Relaxed structures: Immm Sr2PdO3(001) on P4mm BaTiO3(210)

5 cells of Sr2PdO3(001) on 2 of BaTiO3(210), with [010] along [001]; the film is strained by +1.1% and +1.1% in the plane and −0.2% along its normal. The learned potential PET-MAD placed the film on the substrate, for up to three pairs of terminations. DFT then relaxed up to 6 Å on each side of the interface, with the rest of the substrate held and the rest of the film rigid, and the same atoms of each slab alone.

The interface (22 Ba, 126 O, 20 Pd, 40 Sr and 22 Ti atoms), relaxed in r2SCAN+rVV10:
230
Lattice="4.0379 0 0 0 17.7819 0 0 0 57.6" pbc="T T F"
O 1.963 1.147 6.907
O 1.963 10.038 6.907
Ba 4.011 5.435 7.039
Ba 4.011 14.326 7.039
O 3.969 2.899 7.695
O 3.969 11.79 7.695
O 1.975 7.042 7.761
O 1.975 15.933 7.761
Ti 2.055 2.573 7.884
Ti 2.055 11.464 7.884
Ba 0.012 0.02 8.339
Ba 0.012 8.911 8.339
O 1.955 4.552 8.494
O 1.955 13.443 8.494
O 1.974 1.81 9.546
Ti 2.047 6.312 9.47
O 3.962 6.265 9.502
O 1.974 10.701 9.546
Ti 2.047 15.203 9.47
O 3.962 15.156 9.502
Ba 0.009 3.605 10.441
O 1.954 8.04 10.388
Ba 0.009 12.496 10.441
O 1.954 16.931 10.388
Ti 2.115 0.859 11.307
O 3.939 0.886 11.268
O 1.971 5.321 11.308
Ti 2.115 9.75 11.307
O 3.939 9.777 11.268
O 1.971 14.212 11.308
O 1.974 2.667 12.178
Ba 0.013 7.113 12.178
O 1.974 11.558 12.178
Ba 0.013 16.004 12.178
O 1.974 0 13.067
Ti 2.087 4.446 13.067
O 3.953 4.446 13.067
O 1.974 8.891 13.067
Ti 2.087 13.336 13.067
O 3.953 13.336 13.067
Ba 0.013 1.778 13.956
O 1.974 6.224 13.956
Ba 0.013 10.669 13.956
O 1.974 15.115 13.956
O 1.974 3.556 14.845
Ti 2.087 8.002 14.845
O 3.953 8.002 14.845
O 1.974 12.447 14.845
Ti 2.087 16.893 14.845
O 3.953 16.893 14.845
O 1.974 0.889 15.734
Ba 0.013 5.335 15.734
O 1.974 9.78 15.734
Ba 0.013 14.225 15.734
Ti 2.087 2.667 16.623
O 3.953 2.667 16.623
O 1.974 7.113 16.623
Ti 2.087 11.558 16.623
O 3.953 11.558 16.623
O 1.974 16.004 16.623
Ba 0.013 0 17.512
O 1.974 4.446 17.512
Ba 0.013 8.891 17.512
O 1.974 13.336 17.512
O 1.974 1.778 18.401
Ti 2.087 6.224 18.401
O 3.953 6.224 18.401
O 1.974 10.669 18.401
Ti 2.087 15.115 18.401
O 3.953 15.115 18.401
Ba 0.013 3.556 19.29
O 1.974 8.002 19.29
Ba 0.013 12.447 19.29
O 1.974 16.893 19.29
Ti 2.087 0.889 20.179
O 3.953 0.889 20.179
O 1.974 5.335 20.179
Ti 2.087 9.78 20.179
O 3.953 9.78 20.179
O 1.974 14.225 20.179
Ba 0.008 7.159 21.038
O 1.969 2.715 21.104
O 1.974 11.605 21.099
Ba 0.006 16.071 21.133
O 1.965 0.098 21.924
Ti 2.097 4.464 21.886
O 1.946 8.939 21.863
Ti 2.081 13.38 21.913
O 3.959 4.436 21.983
O 3.951 13.342 21.997
O 1.962 6.194 22.777
Ba 0.018 10.647 22.812
O 1.964 15.087 22.838
Ba 0.017 1.705 22.874
O 3.928 7.99 23.595
Ti 2.078 7.948 23.738
O 3.928 16.883 23.797
O 2.048 3.635 23.905
O 2.005 12.432 23.944
Ti 2.066 16.781 23.994
Ba 4.016 5.449 24.49
O 1.998 9.766 24.51
Ba 3.998 14.113 24.585
O 2.018 0.941 24.874
O 1.849 7.144 25.304
O 1.902 15.784 25.416
Ti 2.079 2.618 25.475
Ti 2.111 11.208 25.47
O 0.092 2.903 25.639
O 0 11.527 25.568
Sr 0.708 8.069 27.333
O 2.103 10.363 27.309
O 2.168 2.781 27.426
Sr 0.206 0.966 27.541
O 2.211 13.518 27.529
O 2.358 6.133 27.631
Sr 0.508 15.465 27.661
O 2.307 17.22 27.708
Sr 0.252 4.528 27.793
Sr 0.131 11.893 27.903
O 0.198 9.813 29.397
Pd 2.212 10.11 29.447
O 0.212 2.701 29.475
O 0.332 6.468 29.503
Pd 2.232 2.836 29.554
Pd 2.348 6.277 29.608
Pd 2.246 13.545 29.579
O 0.231 13.726 29.624
O 0.291 17.062 29.583
Pd 2.309 17.218 29.672
Sr 0.253 8.194 31.354
Sr 0.238 11.806 31.448
Sr 0.26 1.071 31.45
Sr 0.271 4.667 31.456
O 2.25 10.008 31.484
Sr 0.252 15.374 31.461
O 2.263 2.91 31.562
O 2.261 13.528 31.633
O 2.309 6.43 31.662
O 2.292 17.157 31.717
O 0.255 1.128 33.887
O 0.255 4.684 33.887
O 0.255 8.241 33.887
O 0.255 11.797 33.887
O 0.255 15.354 33.887
Sr 2.276 2.873 34.058
Sr 2.276 6.429 34.058
Sr 2.276 9.986 34.058
Sr 2.276 13.542 34.058
Sr 2.276 17.098 34.058
O 2.271 1.031 35.944
Pd 0.253 1.15 35.931
O 2.271 4.588 35.944
Pd 0.253 4.706 35.931
O 2.271 8.144 35.944
Pd 0.253 8.263 35.931
O 2.271 11.7 35.944
Pd 0.253 11.819 35.931
O 2.271 15.257 35.944
Pd 0.253 15.376 35.931
Sr 2.273 2.873 37.809
Sr 2.273 6.429 37.809
Sr 2.273 9.985 37.809
Sr 2.273 13.542 37.809
Sr 2.273 17.098 37.809
O 0.255 1.129 37.979
O 0.255 4.685 37.979
O 0.255 8.242 37.979
O 0.255 11.798 37.979
O 0.255 15.354 37.979
O 2.274 2.906 40.264
O 2.274 6.463 40.264
O 2.274 10.019 40.264
O 2.274 13.575 40.264
O 2.274 17.132 40.264
Sr 0.257 1.095 40.435
Sr 0.257 4.651 40.435
Sr 0.257 8.207 40.435
Sr 0.257 11.764 40.435
Sr 0.257 15.32 40.435
O 0.252 2.809 42.321
Pd 2.272 2.928 42.308
O 0.252 6.366 42.321
Pd 2.272 6.485 42.308
O 0.252 9.922 42.321
Pd 2.272 10.041 42.308
O 0.252 13.479 42.321
Pd 2.272 13.598 42.308
O 0.252 17.035 42.321
Pd 2.272 17.154 42.308
Sr 0.254 1.094 44.186
Sr 0.254 4.651 44.186
Sr 0.254 8.207 44.186
Sr 0.254 11.763 44.186
Sr 0.254 15.32 44.186
O 2.274 2.907 44.356
O 2.274 6.463 44.356
O 2.274 10.02 44.356
O 2.274 13.576 44.356
O 2.274 17.132 44.356
O 0.259 1.13 46.626
O 0.259 4.686 46.626
O 0.259 8.242 46.626
O 0.259 11.799 46.626
O 0.259 15.355 46.626
Sr 2.27 2.87 46.805
Sr 2.27 6.427 46.805
Sr 2.27 9.983 46.805
Sr 2.27 13.54 46.805
Sr 2.27 17.096 46.805
O 2.275 1.024 48.734
Pd 0.257 1.148 48.671
O 2.275 4.581 48.734
Pd 0.257 4.705 48.671
O 2.275 8.137 48.734
Pd 0.257 8.261 48.671
O 2.275 11.694 48.734
Pd 0.257 11.817 48.671
O 2.275 15.25 48.734
Pd 0.257 15.374 48.671
Sr 2.274 2.87 50.551
Sr 2.274 6.427 50.551
Sr 2.274 9.983 50.551
Sr 2.274 13.54 50.551
Sr 2.274 17.096 50.551
O 0.257 1.141 50.703
O 0.257 4.697 50.703
O 0.257 8.253 50.703
O 0.257 11.81 50.703
O 0.257 15.366 50.703

The strained slab of Immm Sr2PdO3(001) alone (60 O, 20 Pd and 40 Sr atoms), relaxed in r2SCAN+rVV10:
120
Lattice="4.0379 0 0 0 17.7819 0 0 0 38.4" pbc="T T F"
O 2.277 2.916 7.611
O 2.277 6.472 7.611
O 2.277 10.029 7.611
O 2.277 13.585 7.611
O 2.277 17.141 7.611
Sr 0.259 1.091 7.787
Sr 0.259 4.647 7.787
Sr 0.259 8.204 7.787
Sr 0.259 11.76 7.787
Sr 0.259 15.316 7.787
O 0.258 2.803 9.604
Pd 2.277 2.924 9.646
O 0.258 6.36 9.604
Pd 2.277 6.48 9.646
O 0.258 9.916 9.604
Pd 2.277 10.036 9.646
O 0.258 13.472 9.604
Pd 2.277 13.593 9.646
O 0.258 17.029 9.604
Pd 2.277 17.149 9.646
Sr 0.258 1.093 11.524
Sr 0.258 4.649 11.524
Sr 0.258 8.206 11.524
Sr 0.258 11.762 11.524
Sr 0.258 15.318 11.524
O 2.278 2.909 11.7
O 2.278 6.465 11.7
O 2.278 10.022 11.7
O 2.278 13.578 11.7
O 2.278 17.134 11.7
O 0.258 1.127 13.965
O 0.258 4.683 13.965
O 0.258 8.239 13.965
O 0.258 11.796 13.965
O 0.258 15.352 13.965
Sr 2.278 2.872 14.136
Sr 2.278 6.428 14.136
Sr 2.278 9.984 14.136
Sr 2.278 13.541 14.136
Sr 2.278 17.097 14.136
O 2.273 1.03 16.022
Pd 0.256 1.149 16.008
O 2.273 4.586 16.022
Pd 0.256 4.705 16.008
O 2.273 8.143 16.022
Pd 0.256 8.262 16.008
O 2.273 11.699 16.022
Pd 0.256 11.818 16.008
O 2.273 15.255 16.022
Pd 0.256 15.374 16.008
Sr 2.275 2.871 17.887
Sr 2.275 6.428 17.887
Sr 2.275 9.984 17.887
Sr 2.275 13.54 17.887
Sr 2.275 17.097 17.887
O 0.258 1.127 18.056
O 0.258 4.684 18.056
O 0.258 8.24 18.056
O 0.258 11.796 18.056
O 0.258 15.353 18.056
O 2.276 2.905 20.341
O 2.276 6.461 20.341
O 2.276 10.018 20.341
O 2.276 13.574 20.341
O 2.276 17.131 20.341
Sr 0.259 1.093 20.512
Sr 0.259 4.65 20.512
Sr 0.259 8.206 20.512
Sr 0.259 11.762 20.512
Sr 0.259 15.319 20.512
O 0.254 2.808 22.398
Pd 2.275 2.927 22.385
O 0.254 6.365 22.398
Pd 2.275 6.483 22.385
O 0.254 9.921 22.398
Pd 2.275 10.04 22.385
O 0.254 13.477 22.398
Pd 2.275 13.596 22.385
O 0.254 17.034 22.398
Pd 2.275 17.153 22.385
Sr 0.256 1.093 24.263
Sr 0.256 4.649 24.263
Sr 0.256 8.206 24.263
Sr 0.256 11.762 24.263
Sr 0.256 15.319 24.263
O 2.277 2.906 24.433
O 2.277 6.462 24.433
O 2.277 10.018 24.433
O 2.277 13.575 24.433
O 2.277 17.131 24.433
O 0.262 1.129 26.703
O 0.262 4.685 26.703
O 0.262 8.241 26.703
O 0.262 11.798 26.703
O 0.262 15.354 26.703
Sr 2.273 2.869 26.882
Sr 2.273 6.426 26.882
Sr 2.273 9.982 26.882
Sr 2.273 13.538 26.882
Sr 2.273 17.095 26.882
Pd 0.259 1.147 28.749
Pd 0.259 4.703 28.749
Pd 0.259 8.26 28.749
Pd 0.259 11.816 28.749
Pd 0.259 15.372 28.749
O 2.277 1.023 28.812
O 2.277 4.58 28.812
O 2.277 8.136 28.812
O 2.277 11.692 28.812
O 2.277 15.249 28.812
Sr 2.277 2.869 30.628
Sr 2.277 6.425 30.628
Sr 2.277 9.982 30.628
Sr 2.277 13.538 30.628
Sr 2.277 17.095 30.628
O 0.26 1.139 30.78
O 0.26 4.696 30.78
O 0.26 8.252 30.78
O 0.26 11.808 30.78
O 0.26 15.365 30.78

The interface (22 Ba, 126 O, 20 Pd, 40 Sr and 22 Ti atoms), relaxed in r2SCAN+rVV10:
230
Lattice="4.0379 0 0 0 17.7819 0 0 0 57.6" pbc="T T F"
O 3.878 2.6 6.564
O 3.878 11.491 6.564
Ti 2.057 2.871 6.996
O 1.995 7.292 7.007
Ti 2.057 11.762 6.996
O 1.995 16.182 7.007
Ba 4.03 8.812 7.644
Ba 4.03 17.703 7.644
O 1.975 4.438 7.742
O 1.975 13.329 7.742
O 1.952 1.781 8.397
O 1.952 10.672 8.397
Ti 2.083 6.333 8.452
Ti 2.083 15.224 8.452
O 3.945 6.262 8.678
O 3.945 15.153 8.678
Ba 0.004 3.646 9.585
O 1.95 8.058 9.555
Ba 0.004 12.537 9.585
O 1.95 16.949 9.555
O 3.93 0.906 10.348
O 3.93 9.797 10.348
Ti 2.094 0.82 10.485
O 1.968 5.273 10.498
Ti 2.094 9.711 10.485
O 1.968 14.164 10.498
O 1.96 2.625 11.271
Ba 0.011 7.054 11.266
O 1.96 11.516 11.271
Ba 0.011 15.945 11.266
O 1.974 0 12.199
Ti 2.087 4.446 12.199
O 3.953 4.446 12.199
O 1.974 8.891 12.199
Ti 2.087 13.336 12.199
O 3.953 13.336 12.199
Ba 0.013 1.778 13.088
O 1.974 6.224 13.088
Ba 0.013 10.669 13.088
O 1.974 15.115 13.088
O 1.974 3.556 13.977
Ti 2.087 8.002 13.977
O 3.953 8.002 13.977
O 1.974 12.447 13.977
Ti 2.087 16.893 13.977
O 3.953 16.893 13.977
O 1.974 0.889 14.866
Ba 0.013 5.335 14.866
O 1.974 9.78 14.866
Ba 0.013 14.225 14.866
Ti 2.087 2.667 15.755
O 3.953 2.667 15.755
O 1.974 7.113 15.755
Ti 2.087 11.558 15.755
O 3.953 11.558 15.755
O 1.974 16.004 15.755
Ba 0.013 0 16.644
O 1.974 4.446 16.644
Ba 0.013 8.891 16.644
O 1.974 13.336 16.644
O 1.974 1.778 17.533
Ti 2.087 6.224 17.533
O 3.953 6.224 17.533
O 1.974 10.669 17.533
Ti 2.087 15.115 17.533
O 3.953 15.115 17.533
Ba 0.013 3.556 18.422
O 1.974 8.002 18.422
Ba 0.013 12.447 18.422
O 1.974 16.893 18.422
Ti 2.087 0.889 19.311
O 3.953 0.889 19.311
O 1.974 5.335 19.311
Ti 2.087 9.78 19.311
O 3.953 9.78 19.311
O 1.974 14.225 19.311
O 1.973 2.693 20.21
Ba 0.013 7.143 20.231
O 1.972 11.572 20.191
Ba 0.013 16.017 20.219
Ti 2.114 4.487 21.047
O 1.972 0.031 21.066
O 3.938 4.462 21.114
O 1.976 8.919 21.084
O 3.936 13.342 21.101
Ti 2.118 13.364 21.054
Ba 0.008 1.724 21.922
Ba 0.011 10.608 21.921
O 1.952 6.207 22.001
O 1.952 15.083 22.006
O 1.962 12.434 22.822
O 3.951 16.84 22.842
O 1.964 3.618 22.869
O 3.952 7.948 22.901
Ti 2.064 16.774 22.913
Ti 2.063 7.888 22.958
O 1.955 0.831 23.854
O 1.947 9.67 23.929
Ba 0.018 5.292 24.039
Ba 0.014 14.203 24.137
Ti 2.065 2.716 24.434
Ti 2.079 11.591 24.418
O 3.953 11.382 24.531
O 3.961 2.491 24.553
O 1.981 16.085 24.644
O 1.978 7.11 24.656
Ba 4.006 8.833 25.447
Ba 4.012 17.752 25.356
O 1.943 12.962 25.55
O 1.94 3.957 25.71
O 3.983 0.515 27.816
Sr 1.964 5.693 27.818
O 3.991 7.629 27.802
O 3.988 10.912 27.883
Sr 1.951 12.871 27.939
O 3.99 14.776 27.879
Sr 1.954 2.426 27.983
O 3.978 4.108 27.991
Sr 1.975 16.349 28.099
Sr 1.973 9.326 28.27
O 1.97 7.412 29.846
O 1.964 0.34 29.85
Pd 3.983 0.536 29.859
O 1.961 3.948 29.896
Pd 3.989 7.558 29.876
Pd 3.987 11.049 29.923
O 1.968 11.13 29.939
O 1.969 14.599 29.873
Pd 3.988 14.72 29.916
Pd 3.98 4.1 29.973
Sr 1.965 2.226 31.773
Sr 1.965 5.752 31.778
Sr 1.967 9.313 31.813
Sr 1.968 12.894 31.777
Sr 1.966 16.455 31.778
O 3.984 0.48 31.916
O 3.987 7.582 31.925
O 3.983 4.034 32.022
O 3.986 11.122 31.968
O 3.986 14.687 31.963
O 1.966 2.246 34.226
O 1.966 5.803 34.226
O 1.966 9.359 34.226
O 1.966 12.915 34.226
O 1.966 16.472 34.226
Sr 3.986 0.435 34.397
Sr 3.986 3.991 34.397
Sr 3.986 7.547 34.397
Sr 3.986 11.104 34.397
Sr 3.986 14.66 34.397
O 3.981 2.149 36.283
Pd 1.964 2.268 36.269
O 3.981 5.706 36.283
Pd 1.964 5.825 36.269
O 3.981 9.262 36.283
Pd 1.964 9.381 36.269
O 3.981 12.819 36.283
Pd 1.964 12.937 36.269
O 3.981 16.375 36.283
Pd 1.964 16.494 36.269
Sr 3.983 0.434 38.148
Sr 3.983 3.991 38.148
Sr 3.983 7.547 38.148
Sr 3.983 11.104 38.148
Sr 3.983 14.66 38.148
O 1.966 2.247 38.318
O 1.966 5.803 38.318
O 1.966 9.36 38.318
O 1.966 12.916 38.318
O 1.966 16.472 38.318
O 3.985 0.468 40.602
O 3.985 4.024 40.602
O 3.985 7.581 40.602
O 3.985 11.137 40.602
O 3.985 14.694 40.602
Sr 1.967 2.213 40.773
Sr 1.967 5.769 40.773
Sr 1.967 9.326 40.773
Sr 1.967 12.882 40.773
Sr 1.967 16.438 40.773
Pd 3.983 0.49 42.646
Pd 3.983 4.046 42.646
Pd 3.983 7.603 42.646
Pd 3.983 11.159 42.646
Pd 3.983 14.716 42.646
O 1.962 0.371 42.659
O 1.962 3.928 42.659
O 1.962 7.484 42.659
O 1.962 11.04 42.659
O 1.962 14.597 42.659
Sr 1.964 2.212 44.524
Sr 1.964 5.769 44.524
Sr 1.964 9.325 44.524
Sr 1.964 12.882 44.524
Sr 1.964 16.438 44.524
O 3.985 0.469 44.694
O 3.985 4.025 44.694
O 3.985 7.581 44.694
O 3.985 11.138 44.694
O 3.985 14.694 44.694
O 1.97 2.248 46.964
O 1.97 5.804 46.964
O 1.97 9.361 46.964
O 1.97 12.917 46.964
O 1.97 16.473 46.964
Sr 3.981 0.432 47.143
Sr 3.981 3.989 47.143
Sr 3.981 7.545 47.143
Sr 3.981 11.101 47.143
Sr 3.981 14.658 47.143
Pd 1.967 2.266 49.01
Pd 1.967 5.823 49.01
Pd 1.967 9.379 49.01
Pd 1.967 12.935 49.01
Pd 1.967 16.492 49.01
O 3.985 2.143 49.073
O 3.985 5.699 49.073
O 3.985 9.255 49.073
O 3.985 12.812 49.073
O 3.985 16.368 49.073
Sr 3.985 0.432 50.889
Sr 3.985 3.988 50.889
Sr 3.985 7.545 50.889
Sr 3.985 11.101 50.889
Sr 3.985 14.658 50.889
O 1.967 2.259 51.041
O 1.967 5.815 51.041
O 1.967 9.371 51.041
O 1.967 12.928 51.041
O 1.967 16.484 51.041
